Relaxed crystal structures

GdGe26Si26P (R3m), relaxed in r2SCAN:
{"group": "R3m", "cell": {"a": 11.794, "c": 29.094}, "sites": [["Gd", "3a", 0, 0, 0.0122], ["P", "3a", 0, 0, 0.1033], ["Si", "3a", 0, 0, 0.3333], ["Si", "3a", 0, 0, 0.6659], ["Si", "9b", -0.1112, 0.1112, 0.1142], ["Si", "9b", 0.1112, -0.1112, 0.8878], ["Si", "9b", 0.1115, -0.1115, 0.2231], ["Si", "9b", -0.1111, 0.1111, 0.7772], ["Si", "9b", 0.2225, -0.2225, 0.1114], ["Si", "9b", -0.2221, 0.2221, 0.8888], ["Si", "18c", 0.3324, -0.0018, -0.0011], ["Ge", "3a", 0, 0, 0.4164], ["Ge", "3a", 0, 0, 0.749], ["Ge", "9b", -0.1119, 0.1119, 0.1958], ["Ge", "9b", 0.118, -0.118, 0.9685], ["Ge", "9b", 0.1118, -0.1118, 0.3063], ["Ge", "9b", -0.1113, 0.1113, 0.8604], ["Ge", "9b", 0.2222, -0.2222, 0.1945], ["Ge", "9b", -0.2217, 0.2217, 0.9719], ["Ge", "18c", 0.3304, -0.002, 0.0823]]}

CmGe26Si26P (R3m), relaxed in r2SCAN:
{"group": "R3m", "cell": {"a": 11.795, "c": 29.106}, "sites": [["Cm", "3a", 0, 0, 0.0136], ["P", "3a", 0, 0, 0.1055], ["Si", "3a", 0, 0, 0.3333], ["Si", "3a", 0, 0, 0.6659], ["Si", "9b", -0.1113, 0.1113, 0.1143], ["Si", "9b", 0.1111, -0.1111, 0.8878], ["Si", "9b", 0.1115, -0.1115, 0.223], ["Si", "9b", -0.1111, 0.1111, 0.7773], ["Si", "9b", 0.2225, -0.2225, 0.1115], ["Si", "9b", -0.2221, 0.2221, 0.8889], ["Si", "18c", 0.3324, -0.0018, -0.0011], ["Ge", "3a", 0, 0, 0.4164], ["Ge", "3a", 0, 0, 0.749], ["Ge", "9b", -0.1122, 0.1122, 0.196], ["Ge", "9b", 0.1179, -0.1179, 0.9685], ["Ge", "9b", 0.1118, -0.1118, 0.3063], ["Ge", "9b", -0.1113, 0.1113, 0.8604], ["Ge", "9b", 0.2222, -0.2222, 0.1945], ["Ge", "9b", -0.2216, 0.2216, 0.972], ["Ge", "18c", 0.3304, -0.0021, 0.0823]]}

GdGe26Si26N (R3m), relaxed in r2SCAN:
{"group": "R3m", "cell": {"a": 11.676, "c": 29.025}, "sites": [["Gd", "3a", 0, 0, 0.0212], ["N", "3a", 0, 0, 0.1032], ["Si", "3a", 0, 0, 0.3345], ["Si", "3a", 0, 0, 0.6656], ["Si", "9b", -0.0935, 0.0935, 0.1141], ["Si", "9b", 0.1116, -0.1116, 0.8854], ["Si", "9b", 0.1118, -0.1118, 0.2251], ["Si", "9b", -0.1115, 0.1115, 0.7761], ["Si", "9b", 0.2223, -0.2223, 0.1118], ["Si", "9b", -0.2219, 0.2219, 0.8891], ["Si", "18c", 0.3281, -0.0026, -0.0008], ["Ge", "3a", 0, 0, 0.4171], ["Ge", "3a", 0, 0, 0.7485], ["Ge", "9b", -0.1088, 0.1088, 0.1957], ["Ge", "9b", 0.1125, -0.1125, 0.9669], ["Ge", "9b", 0.112, -0.112, 0.308], ["Ge", "9b", -0.1119, 0.1119, 0.8588], ["Ge", "9b", 0.2219, -0.2219, 0.1948], ["Ge", "9b", -0.2212, 0.2212, 0.9721], ["Ge", "18c", 0.3215, -0.0023, 0.0825]]}

GdGe26Si26Sb (R3m), relaxed in r2SCAN:
{"group": "R3m", "cell": {"a": 11.907, "c": 28.664}, "sites": [["Gd", "3a", 0, 0, -0.0507], ["Sb", "3a", 0, 0, 0.0622], ["Si", "3a", 0, 0, 0.3316], ["Si", "3a", 0, 0, 0.6662], ["Si", "9b", -0.1114, 0.1114, 0.1065], ["Si", "9b", 0.1184, -0.1184, 0.8883], ["Si", "9b", 0.1113, -0.1113, 0.2203], ["Si", "9b", -0.1105, 0.1105, 0.7784], ["Si", "9b", 0.2225, -0.2225, 0.1099], ["Si", "9b", -0.2227, 0.2227, 0.8885], ["Si", "18c", 0.3399, -0.0004, -0.0008], ["Ge", "3a", 0, 0, 0.4155], ["Ge", "3a", 0, 0, 0.7502], ["Ge", "9b", -0.1075, 0.1075, 0.1901], ["Ge", "9b", 0.1253, -0.1253, 0.9738], ["Ge", "9b", 0.1112, -0.1112, 0.3042], ["Ge", "9b", -0.111, 0.111, 0.8625], ["Ge", "9b", 0.2225, -0.2225, 0.1936], ["Ge", "9b", -0.2222, 0.2222, 0.9722], ["Ge", "18c", 0.3359, 0, 0.0828]]}

EuGe26Si26Se (R3m), relaxed in r2SCAN:
{"group": "R3m", "cell": {"a": 11.891, "c": 28.743}, "sites": [["Eu", "3a", 0, 0, -0.0605], ["Se", "3a", 0, 0, 0.0732], ["Si", "3a", 0, 0, 0.3317], ["Si", "3a", 0, 0, 0.6657], ["Si", "9b", -0.111, 0.111, 0.1081], ["Si", "9b", 0.119, -0.119, 0.8878], ["Si", "9b", 0.1117, -0.1117, 0.2211], ["Si", "9b", -0.1105, 0.1105, 0.778], ["Si", "9b", 0.2226, -0.2226, 0.1102], ["Si", "9b", -0.2225, 0.2225, 0.8884], ["Si", "18c", 0.3378, -0.0013, -0.0013], ["Ge", "3a", 0, 0, 0.4154], ["Ge", "3a", 0, 0, 0.7495], ["Ge", "9b", -0.1069, 0.1069, 0.1913], ["Ge", "9b", 0.1222, -0.1222, 0.9748], ["Ge", "9b", 0.1114, -0.1114, 0.3048], ["Ge", "9b", -0.1115, 0.1115, 0.8615], ["Ge", "9b", 0.2227, -0.2227, 0.1938], ["Ge", "9b", -0.2219, 0.2219, 0.9721], ["Ge", "18c", 0.334, -0.0014, 0.0821]]}

GdGe26Si26Bi (R3m), relaxed in r2SCAN:
{"group": "R3m", "cell": {"a": 11.915, "c": 28.718}, "sites": [["Gd", "3a", 0, 0, -0.0563], ["Bi", "3a", 0, 0, 0.0592], ["Si", "3a", 0, 0, 0.3317], ["Si", "3a", 0, 0, 0.6661], ["Si", "9b", -0.1128, 0.1128, 0.107], ["Si", "9b", 0.1188, -0.1188, 0.8881], ["Si", "9b", 0.1114, -0.1114, 0.2204], ["Si", "9b", -0.1106, 0.1106, 0.778], ["Si", "9b", 0.2224, -0.2224, 0.1099], ["Si", "9b", -0.2228, 0.2228, 0.8886], ["Si", "18c", 0.3393, -0.0007, -0.0008], ["Ge", "3a", 0, 0, 0.4155], ["Ge", "3a", 0, 0, 0.7501], ["Ge", "9b", -0.1074, 0.1074, 0.1902], ["Ge", "9b", 0.1234, -0.1234, 0.9743], ["Ge", "9b", 0.1111, -0.1111, 0.3042], ["Ge", "9b", -0.1114, 0.1114, 0.8619], ["Ge", "9b", 0.2225, -0.2225, 0.1936], ["Ge", "9b", -0.2221, 0.2221, 0.9723], ["Ge", "18c", 0.3364, 0.0003, 0.0829]]}

GdGe26Si26Bi (R3m), relaxed in HSEsol:
{"group": "R3m", "cell": {"a": 11.842, "c": 28.545}, "sites": [["Gd", "3a", 0, 0, -0.0578], ["Bi", "3a", 0, 0, 0.059], ["Si", "3a", 0, 0, 0.3317], ["Si", "3a", 0, 0, 0.666], ["Si", "9b", -0.1126, 0.1126, 0.1067], ["Si", "9b", 0.1188, -0.1188, 0.8881], ["Si", "9b", 0.1114, -0.1114, 0.2204], ["Si", "9b", -0.1105, 0.1105, 0.7782], ["Si", "9b", 0.2224, -0.2224, 0.1098], ["Si", "9b", -0.2227, 0.2227, 0.8886], ["Si", "18c", 0.3394, -0.0003, -0.0007], ["Ge", "3a", 0, 0, 0.4155], ["Ge", "3a", 0, 0, 0.75], ["Ge", "9b", -0.1071, 0.1071, 0.19], ["Ge", "9b", 0.123, -0.123, 0.9744], ["Ge", "9b", 0.111, -0.111, 0.3042], ["Ge", "9b", -0.1112, 0.1112, 0.862], ["Ge", "9b", 0.2226, -0.2226, 0.1935], ["Ge", "9b", -0.2221, 0.2221, 0.9722], ["Ge", "18c", 0.3365, 0.0003, 0.083]]}
